Relaxed point defects in MgSbBiO6 (P42nm)

Each is one defect in a periodic cell, named by the atoms that it adds and removes. Nearby atoms may have rearranged, and its site needn't be the most stable one. Unless it was free, the lattice is the bulk crystal's, which may come from another functional.

O in place of one Bi atom (Bi7Mg8O49Sb8, charge -1, atomic moments summing to 1.7 μB), loosely relaxed in r2SCAN:
72
Lattice="-9.514 0 0 0 -9.514 0 -4.757 -4.757 9.5108" pbc="T T T"
O -0.9 -8.614 1.541
Bi -7.115 -7.116 1.539
Bi -2.401 -2.402 1.54
O -8.617 -0.906 1.542
O -5.598 -8.584 1.629
Bi -2.403 -7.116 1.563
O -8.583 -5.6 1.631
O -3.882 -5.639 1.586
O -5.637 -3.881 1.587
O -0.93 -3.917 1.63
Bi -7.116 -2.403 1.564
O -3.921 -0.938 1.631
Sb -9.514 -9.515 2.987
O -10.912 -10.909 3.13
O -8.116 -8.123 3.129
Sb -4.758 -4.76 3.126
O -6.264 -10.861 3.195
Sb -4.759 -9.516 3.163
O -3.256 -8.17 3.192
O -10.864 -6.261 3.192
O -6.175 -6.177 3.164
Sb -9.516 -4.761 3.164
O -8.169 -3.257 3.195
O -3.339 -3.345 3.163
O -3.847 -10.454 4.648
O -5.666 -8.576 4.647
O -8.579 -5.674 4.647
O -3.834 -5.686 4.601
O -10.456 -3.851 4.646
O -5.683 -3.834 4.6
Mg -11.878 -11.879 4.737
O -8.725 -10.31 4.716
O -10.31 -8.711 4.709
Mg -7.153 -7.155 4.738
Mg -2.414 -7.104 4.766
Mg -7.103 -2.415 4.767
O -9.523 -9.51 5.605
Bi -4.76 -9.515 6.343
Bi -9.518 -4.76 6.341
Bi -4.758 -4.76 6.314
O -11.033 -11.057 6.351
O -6.205 -11.04 6.356
O -7.978 -7.996 6.353
O -3.312 -7.994 6.354
O -11.041 -6.205 6.354
O -6.229 -6.226 6.352
O -7.991 -3.315 6.355
O -3.292 -3.29 6.351
O -10.485 -13.326 7.949
O -5.735 -13.295 7.928
Sb -11.86 -11.862 7.858
Sb -7.143 -11.89 7.905
O -13.317 -10.482 7.947
O -8.502 -10.532 7.912
O -10.528 -8.502 7.905
Sb -7.17 -7.171 7.859
Sb -11.888 -7.145 7.905
O -13.295 -5.738 7.929
O -8.55 -5.714 7.947
O -5.706 -8.546 7.95
Mg -9.516 -9.515 9.297
O -8.035 -12.862 9.437
O -12.798 -12.798 9.387
O -10.954 -10.953 9.397
O -6.173 -10.996 9.437
O -8.077 -8.078 9.398
O -12.857 -8.038 9.438
O -10.996 -6.173 9.438
O -6.234 -6.231 9.388
Mg -4.758 -4.759 9.42
Mg -4.757 -9.517 9.496
Mg -9.515 -4.761 9.496

O in place of one Bi atom (Bi7Mg8O49Sb8, charge -3), loosely relaxed in r2SCAN:
72
Lattice="-9.514 0 0 0 -9.514 0 -4.757 -4.757 9.5108" pbc="T T T"
Bi -7.153 -7.137 1.504
Bi -2.407 -7.14 1.539
O -5.68 -8.655 1.59
O -0.941 -8.655 1.573
O -8.571 -5.561 1.611
O -3.869 -5.61 1.572
O -5.691 -3.861 1.595
O -0.916 -3.892 1.592
Bi -7.19 -2.355 1.572
Bi -2.369 -2.373 1.56
O -3.884 -0.907 1.617
O -8.637 -10.328 1.7
Sb -4.785 -9.51 3.129
O -3.439 -8.057 3.132
O -8.147 -7.997 3.104
O -6.153 -6.188 3.114
O -10.944 -6.143 3.129
Sb -9.529 -4.754 3.135
Sb -4.766 -4.755 3.108
O -10.883 -10.968 3.17
O -6.165 -10.947 3.179
Sb -9.607 -9.395 3.216
O -8.18 -3.263 3.215
O -3.365 -3.33 3.164
O -10.562 -8.536 4.53
O -3.831 -10.435 4.607
O -5.705 -8.613 4.64
Mg -7.128 -7.122 4.646
O -8.587 -5.659 4.635
O -3.854 -5.702 4.602
O -10.477 -3.851 4.619
O -5.727 -3.886 4.616
Mg -11.868 -11.858 4.749
O -8.292 -10.095 4.734
Mg -2.377 -7.158 4.719
Mg -7.096 -2.386 4.762
O -8.585 -9.544 6.023
O -8.093 -8.093 6.166
O -10.992 -11.088 6.339
Bi -4.727 -9.543 6.312
O -6.289 -6.329 6.342
O -11.103 -6.15 6.341
Bi -4.765 -4.804 6.321
Bi -9.555 -4.741 6.312
O -8.014 -3.306 6.344
O -3.32 -3.297 6.35
O -6.139 -11.104 6.37
O -3.395 -7.938 6.35
Sb -11.827 -11.849 7.823
O -5.791 -13.372 7.914
Sb -7.162 -11.893 7.923
O -13.288 -10.447 7.94
O -5.81 -8.645 7.905
Sb -11.866 -7.175 7.902
Sb -7.196 -7.239 7.857
O -13.321 -5.761 7.945
O -8.592 -5.825 7.87
O -10.474 -13.352 7.962
O -10.546 -8.471 7.978
O -8.45 -10.588 8.158
O -12.823 -12.795 9.327
Mg -9.558 -9.502 9.31
O -6.227 -6.265 9.347
O -7.994 -12.967 9.438
O -6.07 -11.097 9.448
O -10.973 -10.968 9.406
O -8.097 -8.056 9.415
O -12.946 -7.979 9.446
Mg -4.772 -9.525 9.48
O -11.061 -6.126 9.458
Mg -9.514 -4.805 9.48
Mg -4.772 -4.764 9.48

O in place of one Bi atom (Bi7Mg8O49Sb8, charge -2, atomic moments summing to 0.9 μB), loosely relaxed in r2SCAN:
72
Lattice="-9.514 0 0 0 -9.514 0 -4.757 -4.757 9.5108" pbc="T T T"
Bi -7.141 -7.138 1.504
Bi -2.409 -7.13 1.545
O -3.875 -5.611 1.548
O -5.666 -8.65 1.593
O -0.94 -8.636 1.555
O -8.585 -5.589 1.609
O -5.681 -3.854 1.598
O -0.908 -3.888 1.599
Bi -7.182 -2.358 1.575
Bi -2.369 -2.38 1.579
O -3.878 -0.906 1.613
O -8.649 -10.341 1.708
Sb -4.78 -9.515 3.133
O -3.413 -8.074 3.13
O -8.127 -8.037 3.113
O -6.156 -6.188 3.112
O -10.944 -6.147 3.13
Sb -9.522 -4.759 3.139
Sb -4.765 -4.76 3.103
O -10.887 -10.953 3.18
O -6.196 -10.926 3.194
Sb -9.614 -9.391 3.188
O -8.17 -3.272 3.216
O -3.359 -3.34 3.172
O -10.53 -8.539 4.544
O -3.833 -10.443 4.609
O -5.687 -8.603 4.64
Mg -7.125 -7.133 4.645
O -8.593 -5.682 4.64
O -3.858 -5.719 4.593
O -10.463 -3.85 4.623
O -5.719 -3.9 4.624
Mg -2.373 -7.161 4.719
Mg -11.864 -11.86 4.759
Mg -7.088 -2.41 4.764
O -8.379 -10.121 4.852
O -8.803 -9.455 6.031
O -8.012 -8.188 6.193
O -10.998 -11.075 6.345
Bi -4.714 -9.533 6.311
O -6.318 -6.335 6.348
O -11.102 -6.156 6.34
Bi -9.556 -4.753 6.313
Bi -4.754 -4.822 6.315
O -8.005 -3.318 6.346
O -6.15 -11.085 6.357
O -3.375 -7.945 6.351
O -3.319 -3.309 6.35
Sb -11.836 -11.855 7.821
O -5.771 -13.382 7.915
Sb -7.122 -11.918 7.89
O -13.305 -10.462 7.941
O -5.789 -8.619 7.91
Sb -11.856 -7.178 7.903
Sb -7.173 -7.214 7.899
O -13.33 -5.777 7.943
O -8.593 -5.83 7.882
O -10.472 -13.35 7.951
O -8.425 -10.513 7.998
O -10.512 -8.456 7.958
O -12.817 -12.796 9.335
Mg -9.571 -9.482 9.306
O -8.055 -12.87 9.4
O -10.954 -10.976 9.393
O -6.134 -11.05 9.419
O -8.079 -8.071 9.424
O -12.921 -7.996 9.446
O -6.227 -6.247 9.382
Mg -4.768 -9.521 9.479
O -11.069 -6.118 9.459
Mg -9.519 -4.797 9.477
Mg -4.752 -4.771 9.48

O in place of one Sb atom (Bi8Mg8O49Sb7, charge +1, atomic moments summing to 1.6 μB), loosely relaxed in r2SCAN:
72
Lattice="-9.514 0 0 0 -9.514 0 -4.757 -4.757 9.5108" pbc="T T T"
O -8.799 -1.121 1.432
O -10.191 -8.351 1.492
Bi -7.1 -7.073 1.53
Bi -2.368 -7.104 1.547
Bi -7.111 -2.402 1.538
Bi -2.388 -2.367 1.527
O -5.637 -8.608 1.59
O -8.645 -5.64 1.601
O -3.845 -5.621 1.592
O -5.615 -3.868 1.59
O -0.857 -3.797 1.608
O -3.838 -0.865 1.596
O -6.182 -10.907 3.121
Sb -4.764 -9.5 3.12
O -7.975 -8.221 3.095
O -3.32 -8.116 3.133
Sb -9.514 -4.739 3.139
Sb -4.727 -4.747 3.127
O -10.951 -6.121 3.169
O -6.147 -6.141 3.158
O -8.074 -3.359 3.162
O -3.306 -3.321 3.159
O -10.954 -10.868 3.347
O -10.236 -9.669 3.428
O -10.661 -8.902 4.524
O -3.875 -10.45 4.63
O -5.683 -8.56 4.612
O -8.601 -5.712 4.614
O -3.822 -5.668 4.633
O -10.42 -3.807 4.644
O -5.629 -3.817 4.629
Mg -7.123 -7.115 4.707
Mg -2.425 -7.108 4.676
Mg -7.083 -2.459 4.701
O -8.233 -10.337 4.847
Mg -2.442 -2.418 4.784
O -10.987 -11.038 6.348
O -6.274 -10.991 6.339
Bi -9.488 -9.549 6.332
Bi -4.764 -9.503 6.302
O -8.058 -7.982 6.343
O -3.251 -8.035 6.323
O -10.957 -6.317 6.306
O -6.254 -6.239 6.338
Bi -9.509 -4.775 6.308
Bi -4.756 -4.766 6.315
O -7.992 -3.313 6.352
O -3.282 -3.279 6.372
O -10.494 -13.325 7.901
O -5.704 -13.286 7.91
Sb -11.887 -11.893 7.879
Sb -7.143 -11.903 7.886
O -13.305 -10.483 7.898
O -8.542 -10.494 7.938
O -10.477 -8.558 7.898
O -5.731 -8.525 7.9
Sb -11.879 -7.144 7.865
Sb -7.147 -7.122 7.873
O -13.28 -5.727 7.896
O -8.542 -5.714 7.924
O -12.781 -12.808 9.399
O -8.054 -12.815 9.399
O -10.951 -10.947 9.37
O -6.215 -10.94 9.368
O -12.806 -8.076 9.369
O -8.046 -8.052 9.384
O -10.945 -6.232 9.374
O -6.21 -6.175 9.394
Mg -4.74 -14.224 9.454
Mg -9.483 -9.509 9.464
Mg -4.759 -9.507 9.454
Mg -9.516 -4.743 9.463

O in place of one Sb atom (Bi8Mg8O49Sb7, charge -1, atomic moments summing to 1.7 μB), loosely relaxed in r2SCAN:
72
Lattice="-9.514 0 0 0 -9.514 0 -4.757 -4.757 9.5108" pbc="T T T"
Mg -9.465 -9.511 0.019
O -1.04 -8.634 1.423
Bi -7.118 -7.123 1.547
Bi -2.366 -7.142 1.536
Bi -7.182 -2.304 1.535
Bi -2.37 -2.34 1.518
O -8.555 -0.869 1.538
O -5.679 -8.663 1.591
O -8.631 -5.643 1.59
O -3.83 -5.599 1.593
O -5.646 -3.825 1.579
O -0.859 -3.798 1.608
O -3.819 -0.839 1.592
Sb -4.767 -9.509 3.139
O -6.13 -6.147 3.144
Sb -9.496 -4.743 3.132
Sb -4.751 -4.712 3.111
O -6.091 -10.963 3.156
O -8.154 -8.002 3.156
O -3.427 -8.048 3.154
O -10.914 -6.147 3.161
O -8.065 -3.381 3.166
O -3.302 -3.29 3.151
O -10.949 -10.847 3.336
O -10.286 -9.614 3.442
O -10.757 -8.917 4.55
O -3.83 -10.437 4.643
O -5.692 -8.598 4.646
O -8.575 -5.704 4.618
O -3.81 -5.621 4.618
O -10.43 -3.829 4.641
O -5.655 -3.816 4.639
Mg -7.101 -7.14 4.721
Mg -2.443 -7.092 4.663
Mg -7.116 -2.369 4.712
O -8.4 -10.393 4.761
Mg -2.418 -2.41 4.788
Bi -9.4 -9.619 6.272
Bi -4.745 -9.526 6.317
O -8.045 -7.965 6.342
O -3.268 -8.015 6.312
O -10.953 -6.306 6.29
O -6.221 -6.25 6.34
Bi -9.495 -4.771 6.308
Bi -4.751 -4.758 6.328
O -10.975 -11.063 6.371
O -6.165 -11.068 6.379
O -8.003 -3.287 6.355
O -3.288 -3.26 6.372
O -10.45 -8.611 7.814
O -10.508 -13.348 7.901
O -5.723 -13.342 7.941
Sb -11.873 -11.894 7.888
Sb -7.117 -11.906 7.902
O -13.265 -10.468 7.915
O -5.726 -8.548 7.899
Sb -11.848 -7.17 7.855
Sb -7.133 -7.138 7.862
O -13.249 -5.729 7.892
O -8.504 -5.697 7.915
O -8.493 -10.476 7.95
O -12.763 -8.107 9.338
O -10.873 -6.281 9.326
O -12.801 -12.791 9.386
O -8.129 -12.767 9.36
O -10.935 -10.971 9.399
O -6.199 -10.939 9.372
Mg -9.498 -9.496 9.45
O -8.058 -8.032 9.384
O -6.168 -6.238 9.367
Mg -4.74 -9.506 9.458
Mg -9.514 -4.749 9.455

O in place of one Sb atom (Bi8Mg8O49Sb7, charge -3), loosely relaxed in r2SCAN:
72
Lattice="-9.514 0 0 0 -9.514 0 -4.757 -4.757 9.5108" pbc="T T T"
O -1.125 -8.723 1.306
Bi -2.352 -7.196 1.524
Bi -7.211 -2.325 1.543
O -8.663 -0.989 1.493
O -5.669 -8.66 1.566
Bi -7.185 -7.156 1.613
O -8.639 -5.592 1.555
O -3.789 -5.605 1.587
O -5.645 -3.811 1.574
O -0.853 -3.799 1.622
Bi -2.265 -2.209 1.553
O -3.83 -0.798 1.593
Sb -4.796 -9.493 3.12
O -6.081 -6.108 3.149
Sb -9.493 -4.766 3.122
Sb -4.718 -4.693 3.097
O -3.306 -3.279 3.139
O -6.098 -10.969 3.153
O -8.073 -7.984 3.168
O -3.447 -8.031 3.162
O -10.896 -6.187 3.157
O -8.048 -3.413 3.189
O -10.733 -10.892 3.422
O -10.405 -9.515 3.489
O -3.818 -10.435 4.611
O -8.577 -5.674 4.648
O -3.77 -5.599 4.629
O -10.458 -3.848 4.627
O -5.637 -3.799 4.642
O -10.871 -8.93 4.711
O -5.689 -8.598 4.658
Mg -7.121 -7.128 4.684
Mg -2.433 -7.097 4.67
Mg -7.108 -2.377 4.713
O -8.376 -10.414 4.775
Mg -2.427 -2.426 4.785
Bi -9.407 -9.624 6.238
Bi -4.732 -9.532 6.299
O -8.066 -7.952 6.333
O -3.292 -7.989 6.326
O -10.939 -6.316 6.296
O -6.225 -6.264 6.33
Bi -9.502 -4.753 6.302
Bi -4.756 -4.763 6.312
O -10.959 -11.107 6.401
O -6.143 -11.081 6.376
O -8.006 -3.273 6.363
O -3.301 -3.251 6.395
O -10.446 -8.618 7.824
O -10.531 -13.376 7.906
O -5.732 -13.334 7.913
Sb -11.878 -11.897 7.928
Sb -7.116 -11.889 7.903
O -13.262 -10.457 7.911
O -8.475 -10.439 7.94
O -5.748 -8.577 7.872
Sb -11.833 -7.176 7.859
Sb -7.151 -7.153 7.863
O -13.221 -5.719 7.874
O -8.513 -5.695 7.909
O -8.177 -12.732 9.325
O -12.756 -8.129 9.311
O -10.879 -6.283 9.334
O -6.122 -6.244 9.269
O -12.824 -12.802 9.38
O -10.953 -10.992 9.444
O -6.2 -10.931 9.366
O -8.028 -7.994 9.429
Mg -9.486 -9.486 9.464
Mg -4.761 -9.482 9.455
Mg -14.212 -4.766 9.489
Mg -9.517 -4.755 9.456

O in place of one Sb atom (Bi8Mg8O49Sb7, charge -2, atomic moments summing to 0.9 μB), loosely relaxed in r2SCAN:
72
Lattice="-9.514 0 0 0 -9.514 0 -4.757 -4.757 9.5108" pbc="T T T"
Mg -9.453 -0.03 0.001
O -1.159 -8.755 1.399
Bi -2.383 -7.14 1.546
Bi -7.197 -2.314 1.533
Bi -2.351 -2.31 1.522
O -8.615 -0.955 1.488
O -5.642 -8.661 1.571
Bi -7.186 -7.167 1.611
O -8.63 -5.572 1.564
O -3.802 -5.571 1.587
O -5.641 -3.802 1.578
O -0.881 -3.797 1.611
O -3.811 -0.835 1.594
Sb -4.788 -9.501 3.126
O -6.088 -6.113 3.148
Sb -9.483 -4.747 3.123
Sb -4.747 -4.697 3.109
O -3.31 -3.274 3.149
O -6.092 -10.97 3.159
O -8.083 -7.973 3.167
O -3.431 -8.037 3.162
O -10.893 -6.177 3.155
O -8.065 -3.375 3.185
O -10.873 -10.88 3.328
O -10.26 -9.583 3.426
O -3.818 -10.424 4.627
O -10.761 -8.92 4.556
O -3.774 -5.59 4.624
O -10.455 -3.838 4.628
O -5.684 -8.594 4.659
Mg -7.127 -7.13 4.681
Mg -2.432 -7.089 4.667
O -8.572 -5.655 4.651
O -5.641 -3.796 4.652
Mg -7.11 -2.371 4.717
O -8.391 -10.409 4.779
Mg -2.419 -2.404 4.789
Bi -9.398 -9.629 6.267
Bi -4.736 -9.522 6.312
O -8.065 -7.957 6.334
O -3.257 -8.014 6.308
O -10.94 -6.313 6.292
O -6.216 -6.261 6.327
Bi -4.748 -4.759 6.324
Bi -9.507 -4.747 6.31
O -10.975 -11.075 6.394
O -6.15 -11.072 6.385
O -8.012 -3.267 6.368
O -3.293 -3.252 6.387
O -10.449 -8.624 7.813
Sb -7.146 -7.138 7.85
O -10.517 -13.352 7.915
O -5.738 -13.352 7.936
Sb -11.885 -11.894 7.924
Sb -7.109 -11.901 7.904
O -13.27 -10.459 7.914
O -5.746 -8.562 7.89
Sb -11.838 -7.173 7.854
O -13.242 -5.737 7.878
O -8.501 -5.683 7.908
O -8.475 -10.461 7.962
O -12.753 -8.121 9.311
O -10.868 -6.285 9.32
O -6.169 -6.242 9.334
O -12.841 -12.799 9.378
O -8.126 -12.762 9.362
O -10.961 -10.999 9.447
O -6.178 -10.965 9.39
O -8.062 -8.018 9.388
Mg -9.518 -9.499 9.461
Mg -4.746 -9.486 9.456
Mg -9.511 -4.759 9.458

O in place of one Sb atom (Bi8Mg8O49Sb7, charge -4, atomic moments summing to 0.9 μB), loosely relaxed in r2SCAN:
72
Lattice="-9.514 0 0 0 -9.514 0 -4.757 -4.757 9.5108" pbc="T T T"
O -8.904 -1.277 1.28
O -1.089 -8.76 1.454
O -5.595 -8.586 1.539
Bi -2.364 -7.242 1.543
Bi -7.25 -2.379 1.532
Bi -2.043 -2.091 1.533
Bi -7.109 -7.128 1.61
O -8.621 -5.67 1.551
O -3.83 -5.668 1.569
O -0.844 -3.939 1.585
O -5.639 -3.795 1.58
O -3.904 -0.867 1.607
O -6.269 -10.877 3.147
Sb -4.794 -9.514 3.087
O -7.965 -8.054 3.129
Sb -9.523 -4.822 3.089
Sb -4.662 -4.675 3.096
O -3.284 -3.314 3.148
O -3.416 -8.081 3.202
O -10.955 -6.179 3.154
O -6.083 -6.05 3.159
O -8.071 -3.446 3.183
O -10.787 -10.689 3.628
O -9.438 -10.386 3.608
O -3.876 -10.482 4.616
O -5.68 -8.593 4.63
O -8.617 -5.698 4.637
O -3.806 -5.648 4.648
O -10.452 -3.844 4.61
O -5.611 -3.768 4.638
Mg -7.141 -7.131 4.657
Mg -2.398 -7.125 4.718
Mg -7.099 -2.455 4.682
O -8.819 -10.823 4.813
O -10.412 -8.354 4.827
Mg -2.445 -2.456 4.774
O -6.326 -10.952 6.295
Bi -4.762 -9.522 6.296
Bi -9.637 -9.402 6.288
O -7.956 -8.084 6.303
O -6.289 -6.235 6.279
Bi -9.548 -4.751 6.295
Bi -4.788 -4.775 6.304
O -7.984 -3.332 6.335
O -11.108 -10.969 6.408
O -3.28 -8.03 6.36
O -11.105 -6.15 6.369
O -3.262 -3.317 6.388
O -8.609 -10.449 7.843
Sb -7.169 -7.164 7.838
O -10.475 -13.273 7.903
O -5.685 -13.184 7.854
Sb -11.914 -11.896 7.921
Sb -7.18 -11.853 7.858
O -13.384 -10.546 7.905
O -5.7 -8.539 7.882
Sb -11.91 -7.121 7.894
O -8.644 -5.788 7.853
O -13.329 -5.727 7.897
O -10.439 -8.448 7.97
O -6.232 -6.052 9.085
O -8.145 -12.78 9.293
O -6.279 -10.927 9.343
O -12.748 -8.196 9.309
O -12.798 -12.828 9.399
O -10.986 -10.939 9.41
O -7.957 -8.011 9.4
O -11.023 -6.17 9.385
Mg -4.764 -14.211 9.467
Mg -4.782 -9.536 9.456
Mg -9.442 -9.436 9.476
Mg -9.511 -4.781 9.456

Mg in place of one O atom (Bi8Mg9O47Sb8, charge +2), loosely relaxed in r2SCAN:
72
Lattice="-9.514 0 0 0 -9.514 0 -4.757 -4.757 9.5108" pbc="T T T"
O -1.352 -1.446 0.039
Bi -7.076 -2.369 1.528
O -5.776 -8.724 1.632
O -0.823 -8.639 1.643
Bi -7.201 -7.181 1.566
Bi -2.33 -7.169 1.582
O -8.621 -5.631 1.633
O -3.695 -5.557 1.635
O -0.964 -3.922 1.58
O -5.555 -3.825 1.596
Bi -2.456 -2.433 1.618
O -3.868 -0.891 1.617
O -8.481 -0.8 1.598
O -6.077 -6.167 3.028
O -10.878 -11.066 3.127
Sb -9.509 -9.665 3.135
Sb -4.797 -9.551 3.141
O -3.481 -8.061 3.099
Sb -4.718 -4.739 3.127
Sb -9.501 -4.646 3.102
O -8.085 -3.317 3.122
O -6.111 -11.011 3.186
O -8.196 -8.011 3.346
O -10.833 -6.206 3.266
O -3.347 -3.329 3.275
O -10.594 -8.744 4.528
Mg -9.622 -7.136 4.525
O -8.582 -10.549 4.577
O -3.786 -10.39 4.643
Mg -6.765 -6.951 4.629
O -5.715 -8.635 4.679
Mg -2.687 -7.278 4.721
O -3.879 -5.712 4.659
O -8.482 -5.618 4.668
O -5.725 -3.915 4.653
O -10.417 -3.822 4.653
Mg -7.121 -2.408 4.722
Mg -11.826 -11.814 4.773
O -10.798 -6.43 6.222
Bi -4.753 -9.577 6.333
Bi -4.691 -4.695 6.323
O -3.241 -12.697 6.376
O -6.21 -11.078 6.389
O -10.864 -11.008 6.41
Bi -9.325 -9.526 6.41
O -3.36 -8.005 6.409
O -6.229 -6.318 6.4
Bi -9.514 -4.666 6.353
O -7.988 -3.279 6.388
O -5.751 -13.42 7.938
Sb -11.831 -11.823 7.914
O -13.258 -10.426 7.949
O -5.888 -8.627 7.875
Sb -11.839 -7.197 7.888
O -8.541 -5.819 7.868
O -13.191 -5.7 7.864
O -10.507 -13.348 7.965
Sb -7.104 -11.938 7.956
O -10.551 -8.624 8.011
O -8.497 -10.592 8.073
Sb -6.974 -6.997 8.052
O -8 -12.91 9.45
O -12.836 -12.776 9.364
O -6.102 -11.066 9.437
O -12.877 -7.992 9.415
O -8.057 -8.004 9.372
O -10.929 -6.218 9.362
O -10.941 -11.006 9.476
Mg -9.492 -9.551 9.505
Mg -4.755 -9.518 9.486
Mg -14.188 -4.752 9.49
Mg -9.513 -4.77 9.508

Mg in place of one O atom (Bi8Mg9O47Sb8, charge +4), loosely relaxed in r2SCAN:
72
Lattice="-9.514 0 0 0 -9.514 0 -4.757 -4.757 9.5108" pbc="T T T"
O -1.322 -1.441 0.057
Bi -7.061 -2.385 1.519
O -5.758 -8.701 1.633
Bi -2.347 -7.158 1.58
Bi -7.154 -7.134 1.567
O -8.587 -5.597 1.64
O -3.719 -5.569 1.621
O -5.599 -3.878 1.576
O -0.943 -3.894 1.586
Bi -2.406 -2.382 1.645
O -3.829 -0.856 1.618
O -8.474 -0.82 1.605
O -0.868 -8.662 1.676
O -6.053 -6.187 3.046
Sb -9.461 -9.64 3.121
Sb -4.781 -9.542 3.145
O -3.413 -8.088 3.133
Sb -4.725 -4.734 3.116
Sb -9.488 -4.624 3.108
O -8.117 -3.238 3.147
O -10.83 -11.039 3.22
O -6.111 -10.999 3.171
O -3.37 -3.318 3.233
O -8.218 -7.995 3.34
O -10.829 -6.211 3.256
Mg -9.621 -7.09 4.522
O -3.787 -10.401 4.646
Mg -6.768 -6.969 4.626
O -5.757 -3.941 4.642
O -8.457 -10.384 4.7
O -10.488 -8.763 4.695
O -5.701 -8.631 4.682
Mg -2.705 -7.205 4.735
O -3.885 -5.682 4.655
O -8.466 -5.592 4.678
O -10.433 -3.832 4.655
Mg -7.07 -2.411 4.729
Mg -2.439 -2.417 4.751
O -10.817 -6.39 6.201
Bi -4.745 -9.575 6.333
Bi -4.764 -4.745 6.322
O -8.094 -12.659 6.397
O -11.018 -11.212 6.378
O -6.136 -11.135 6.385
Bi -9.6 -9.826 6.361
O -3.281 -8.055 6.403
O -6.252 -6.363 6.404
Bi -9.517 -4.65 6.361
O -3.342 -3.244 6.394
O -10.336 -8.55 7.837
Sb -11.822 -7.152 7.849
O -5.811 -13.467 7.947
Sb -7.068 -11.923 7.937
O -13.257 -10.445 7.948
O -8.38 -10.375 7.937
O -5.874 -8.624 7.881
O -8.524 -5.807 7.86
O -13.221 -5.717 7.867
O -10.57 -13.401 7.974
Sb -11.96 -11.948 7.956
Sb -6.966 -6.998 8.089
O -10.873 -6.271 9.34
O -8.078 -12.792 9.405
O -10.944 -11.019 9.386
O -6.118 -11.043 9.431
O -12.77 -8.055 9.361
O -8.038 -7.973 9.42
O -12.896 -12.791 9.455
Mg -14.254 -9.506 9.483
Mg -9.453 -9.519 9.49
Mg -14.208 -4.764 9.508
Mg -9.505 -4.763 9.506

Mg in place of one O atom (Bi8Mg9O47Sb8, charge +3, atomic moments summing to 0.8 μB), loosely relaxed in r2SCAN:
72
Lattice="-9.514 0 0 0 -9.514 0 -4.757 -4.757 9.5108" pbc="T T T"
O -1.341 -1.436 0.054
Bi -7.066 -2.372 1.526
O -5.768 -8.712 1.635
Bi -7.183 -7.16 1.565
Bi -2.335 -7.161 1.58
O -8.607 -5.616 1.638
O -3.701 -5.558 1.63
O -0.953 -3.905 1.58
O -5.567 -3.842 1.589
Bi -2.439 -2.412 1.635
O -3.855 -0.879 1.617
O -8.479 -0.809 1.597
O -0.84 -8.642 1.653
O -6.064 -6.175 3.03
Sb -9.494 -9.654 3.119
Sb -4.788 -9.546 3.144
O -3.446 -8.074 3.111
Sb -4.719 -4.737 3.123
Sb -9.495 -4.63 3.104
O -8.096 -3.279 3.132
O -10.866 -11.05 3.165
O -6.107 -11.005 3.181
O -8.204 -8.009 3.342
O -10.831 -6.201 3.258
O -3.353 -3.327 3.264
Mg -9.617 -7.113 4.507
O -8.542 -10.506 4.606
O -3.785 -10.391 4.646
O -10.557 -8.745 4.585
Mg -6.756 -6.952 4.628
O -5.736 -3.928 4.648
O -5.709 -8.629 4.68
Mg -2.691 -7.252 4.728
O -3.886 -5.707 4.657
O -8.473 -5.605 4.668
O -10.419 -3.823 4.656
Mg -7.09 -2.412 4.725
Mg -11.881 -11.867 4.763
O -10.799 -6.418 6.217
Bi -4.747 -9.573 6.332
Bi -4.721 -4.718 6.322
O -10.941 -11.095 6.396
O -6.192 -11.085 6.388
Bi -9.471 -9.666 6.382
O -3.329 -8.02 6.41
O -6.239 -6.33 6.402
Bi -9.508 -4.658 6.356
O -8.012 -3.238 6.391
O -3.284 -3.215 6.384
O -5.767 -13.436 7.941
Sb -11.889 -11.882 7.933
Sb -7.082 -11.933 7.949
O -13.264 -10.44 7.948
O -5.886 -8.623 7.874
Sb -11.834 -7.165 7.872
O -8.537 -5.827 7.862
O -13.208 -5.705 7.868
O -10.527 -13.367 7.966
O -8.465 -10.532 8.04
O -10.488 -8.602 7.963
Sb -6.962 -6.99 8.071
O -8.027 -12.863 9.433
O -12.861 -12.788 9.402
O -6.102 -11.058 9.436
O -10.946 -11.01 9.438
O -12.825 -8.018 9.393
O -8.042 -7.99 9.391
O -10.91 -6.229 9.355
Mg -9.475 -9.542 9.509
Mg -4.747 -9.512 9.484
Mg -14.196 -4.755 9.496
Mg -9.509 -4.764 9.508

Mg in place of one Bi atom (Bi7Mg9O48Sb8, charge -3), loosely relaxed in r2SCAN:
72
Lattice="-9.514 0 0 0 -9.514 0 -4.757 -4.757 9.5108" pbc="T T T"
Bi -7.142 -7.141 1.542
Bi -2.375 -2.375 1.54
O -5.648 -8.636 1.593
O -0.874 -8.641 1.623
Bi -2.362 -7.155 1.552
O -3.865 -5.653 1.579
O -8.636 -5.65 1.593
O -5.652 -3.869 1.578
O -0.879 -3.868 1.594
Bi -7.154 -2.364 1.552
O -8.642 -0.878 1.625
O -3.868 -0.881 1.593
O -10.945 -10.947 3.137
O -6.139 -10.945 3.149
Sb -4.758 -9.516 3.13
O -8.083 -8.091 3.138
O -3.374 -8.091 3.149
O -10.942 -6.143 3.149
Sb -9.516 -4.76 3.13
Sb -4.758 -4.76 3.12
O -6.172 -6.175 3.153
O -8.087 -3.379 3.15
O -3.343 -3.346 3.151
Sb -9.517 -9.517 3.261
O -8.587 -10.446 4.646
O -3.829 -10.435 4.628
O -10.444 -8.587 4.645
O -5.686 -8.598 4.628
O -8.597 -5.689 4.628
O -3.83 -5.688 4.621
O -10.435 -3.832 4.628
O -5.687 -3.832 4.621
Mg -11.844 -11.846 4.748
Mg -7.188 -11.844 4.715
Mg -11.842 -7.19 4.715
Mg -7.185 -7.187 4.748
O -6.183 -11.055 6.338
Mg -9.515 -9.516 6.309
Bi -4.758 -9.517 6.315
O -3.332 -7.98 6.339
O -11.052 -6.186 6.339
O -6.24 -6.243 6.348
Bi -9.515 -4.761 6.314
Bi -4.759 -4.76 6.324
O -7.981 -3.332 6.339
O -3.278 -3.276 6.348
O -10.986 -10.99 6.364
O -8.044 -8.044 6.362
Sb -11.838 -11.839 7.835
Sb -7.194 -7.196 7.835
O -10.47 -13.309 7.926
O -5.749 -13.286 7.927
Sb -7.189 -11.842 7.879
O -13.307 -10.469 7.927
O -8.532 -10.496 7.875
O -5.725 -8.565 7.926
O -10.497 -8.535 7.875
Sb -11.843 -7.19 7.879
O -13.284 -5.747 7.928
O -8.562 -5.724 7.926
O -12.798 -12.797 9.35
Mg -9.514 -9.517 9.346
O -6.234 -6.234 9.348
O -8.045 -12.846 9.409
O -10.962 -10.962 9.411
O -6.184 -10.988 9.41
O -8.071 -8.068 9.412
O -12.849 -8.043 9.409
O -10.989 -6.184 9.41
Mg -4.759 -9.517 9.471
Mg -9.515 -4.759 9.471
Mg -4.758 -4.759 9.478
